Relaxed structures from a DFT study of a free-standing (-111) film of 3 cation layers cut from monoclinic (P21/c) Hf0.5Zr0.5O2; Hf and Zr in alternate planes, with 4 × (O replaced by 2 F) on each face per 44 Å² cell

They can include metastable forms, forms that only their symmetry keeps from distorting, and reference structures, such as a clean host or a free molecule. Many lattices were held, and may come from another functional. Learned potentials proposed many of the starting structures, and made any amorphous part.

A film (16 F, 6 Hf, 16 O and 6 Zr atoms), relaxed in r2SCAN+rVV10:
44
Lattice="6.7262 0 0 3.2387 6.5365 0 0 0 25.5" pbc="T T F"
F 3.718 4.422 7
F 4.926 0.763 7.7
F 7.453 1.63 8.168
F 5.367 6.056 8.219
F 8.388 4.476 8.526
O 5.665 3.538 8.815
Zr 3.819 4.475 8.857
Hf 5.486 1.6 9.316
O 3.456 2.412 9.306
Zr 2.068 1.016 9.615
F 3.19 6.422 9.642
Hf 7.022 4.392 10
F 7.374 6.498 10.035
O 7.355 2.362 10.398
O 5.213 5.372 10.537
F 2.359 4.423 10.862
O 5.156 1.898 11.48
O 2.327 1.142 11.856
O 6.918 4.261 12.115
Zr 7.036 2.014 12.493
Hf 5.333 5.653 12.548
O 3.393 6.504 12.553
Hf 3.875 2.067 13.05
O 4.061 4.099 12.951
Zr 8.829 4.977 12.977
O 7.216 6.374 13.422
O 1.882 2.951 13.705
O 5.738 2.155 14.052
F 5.036 6.173 14.643
O 8.964 5.288 14.992
O 3.544 1.732 15.138
F 6.81 4.086 15.478
Zr 7.125 6.23 15.552
Hf 2.108 3.061 15.904
F 4.199 4.207 15.916
O 7.468 1.644 16.229
Zr 5.422 2.486 16.247
Hf 3.589 6.146 16.638
O 5.238 0.549 16.746
F 5.705 6.111 16.994
F 8.725 4.563 17.267
F 3.387 2.45 17.373
F 5.978 3.343 17.85
F 3.664 6.148 18.5

A film (16 F, 6 Hf, 16 O and 6 Zr atoms), relaxed in r2SCAN+rVV10:
44
Lattice="6.7262 0 0 3.2387 6.5365 0 0 0 25.5" pbc="T T F"
F 3.831 4.302 6.996
F 4.685 1.215 7.829
F 1.871 1.718 7.931
F 5.674 5.659 8.304
F 8.394 4.44 8.465
F 5.651 3.35 8.824
Zr 3.765 4.576 8.836
O 3.41 6.524 9.212
Zr 2.112 0.836 9.595
Hf 5.477 1.338 9.57
F 3.484 2.592 9.703
Hf 7.027 4.477 9.982
O 7.313 6.491 10.105
O 7.364 2.312 10.297
O 5.121 5.183 10.571
F 2.331 4.542 10.807
O 5.185 1.93 11.56
O 2.322 1.119 11.906
O 6.948 4.24 12.092
Zr 7.078 2.025 12.485
O 3.394 6.495 12.51
Hf 5.336 5.627 12.556
O 4.052 4.089 12.987
Zr 8.834 4.985 12.978
Hf 3.874 2.052 13.099
O 7.218 6.35 13.443
O 1.888 2.952 13.725
O 5.766 2.129 14.073
F 5.035 6.156 14.646
O 8.98 5.293 14.998
O 3.552 1.718 15.163
F 6.819 4.077 15.481
Zr 7.14 6.212 15.571
Hf 2.115 3.055 15.923
F 4.204 4.194 15.932
O 7.482 1.635 16.248
Zr 5.435 2.476 16.256
Hf 3.599 6.14 16.641
O 5.249 0.542 16.763
F 5.713 6.099 17.004
F 8.706 4.562 17.27
F 3.39 2.45 17.392
F 5.997 3.339 17.854
F 3.671 6.116 18.504

A film (16 F, 6 Hf, 16 O and 6 Zr atoms), relaxed in r2SCAN+rVV10:
44
Lattice="6.7262 0 0 3.2387 6.5365 0 0 0 25.6" pbc="T T F"
F 3.844 4.295 7.017
F 4.675 1.214 7.851
F 1.871 1.719 7.935
F 5.679 5.661 8.314
F 8.411 4.441 8.487
F 5.667 3.349 8.839
Zr 3.78 4.575 8.856
O 3.422 6.524 9.234
Zr 2.128 0.836 9.595
Hf 5.484 1.339 9.587
F 3.486 2.595 9.712
Hf 7.047 4.476 10.004
O 7.321 6.49 10.116
O 7.38 2.312 10.304
O 5.136 5.167 10.587
F 2.346 4.548 10.842
O 5.184 1.936 11.564
O 2.337 1.112 11.916
O 6.971 4.241 12.11
Zr 7.107 2.03 12.463
O 3.416 6.489 12.51
Hf 5.343 5.611 12.566
O 4.069 4.085 13.045
Zr 8.858 4.996 13.028
Hf 3.872 2.034 13.135
O 7.191 6.341 13.477
O 1.918 2.952 13.741
O 5.78 2.092 14.017
F 5.066 6.077 14.707
O 9.042 5.517 15.016
O 3.605 1.743 15.253
O 6.865 4.061 15.562
Zr 7.095 6.07 15.579
Hf 2.025 3.034 15.99
Zr 5.526 2.558 16.09
F 4.104 4.138 16.083
O 7.392 1.527 16.173
Hf 3.629 6.11 16.731
F 5.159 0.581 16.922
F 5.676 6.065 17.091
F 8.725 4.713 17.267
F 2.862 2.337 17.578
F 5.812 3.085 17.902
F 3.575 6.318 18.583

A film (16 F, 6 Hf, 16 O and 6 Zr atoms), relaxed in r2SCAN+rVV10:
44
Lattice="6.7262 0 0 3.2387 6.5365 0 0 0 25.4" pbc="T T F"
F 3.842 4.276 7.02
F 4.66 1.211 7.827
F 1.887 1.712 7.892
F 5.7 5.644 8.274
F 8.393 4.437 8.463
F 5.658 3.341 8.822
Zr 3.763 4.571 8.858
O 3.419 6.534 9.179
Zr 2.143 0.809 9.539
Hf 5.483 1.338 9.556
F 3.493 2.577 9.713
Hf 7.015 4.498 9.978
O 7.329 6.493 10.084
O 7.397 2.311 10.26
O 5.127 5.191 10.553
F 2.342 4.548 10.788
O 5.235 1.911 11.572
O 2.349 1.121 11.848
O 6.962 4.218 12.085
Zr 7.185 2.022 12.338
O 3.423 6.508 12.486
Hf 5.344 5.619 12.647
O 4.077 4.034 12.958
Zr 8.875 4.986 12.958
Hf 3.825 2.004 13.068
O 7.294 6.374 13.343
O 1.9 2.915 13.679
F 5.861 2.116 14.015
O 5.133 6.105 14.649
O 9.015 5.35 14.95
O 3.71 1.769 15.116
Zr 7.004 6.053 15.475
O 6.875 4.006 15.672
Hf 2.096 3.07 15.896
F 4.237 4.139 15.929
O 7.432 1.599 16.196
Zr 5.519 2.571 16.382
Hf 3.734 6.108 16.515
F 5.225 0.497 16.787
F 5.762 6.095 17.099
F 8.938 4.609 17.246
F 3.299 2.36 17.368
F 5.812 3.092 18.152
F 3.676 6.352 18.38

A film (16 F, 6 Hf, 16 O and 6 Zr atoms), relaxed in r2SCAN+rVV10:
44
Lattice="6.7262 0 0 3.2387 6.5365 0 0 0 25.3" pbc="T T F"
F 3.774 4.271 6.975
F 1.592 1.716 7.832
F 4.139 1.272 8.047
F 5.597 5.709 8.127
F 8.408 4.347 8.461
Zr 3.831 4.459 8.83
F 3.249 6.527 8.917
O 5.559 3.362 8.953
Zr 2.27 0.838 9.389
Hf 5.436 1.457 9.6
F 3.382 2.607 9.88
Hf 6.984 4.475 9.903
O 7.355 6.464 10.062
O 7.404 2.14 10.237
O 5.062 5.428 10.444
F 2.361 4.625 10.743
O 5.241 1.879 11.56
O 2.38 1.139 11.876
O 6.924 4.194 11.983
Zr 7.218 2.006 12.318
O 3.427 6.524 12.49
Hf 5.357 5.648 12.583
O 4.085 4.044 12.857
Zr 8.876 4.992 12.895
Hf 3.83 2.025 13.059
O 7.31 6.355 13.3
O 1.903 2.951 13.65
F 5.865 2.144 13.986
O 5.149 6.095 14.595
O 9.029 5.341 14.906
O 3.705 1.762 15.085
Zr 7.019 6.045 15.427
O 6.889 4.008 15.663
Hf 2.106 3.084 15.866
F 4.255 4.135 15.875
O 7.445 1.602 16.15
Zr 5.53 2.572 16.364
Hf 3.749 6.112 16.459
F 5.237 0.496 16.737
F 5.773 6.102 17.049
F 8.966 4.618 17.214
F 3.331 2.376 17.335
F 5.84 3.084 18.133
F 3.69 6.37 18.325
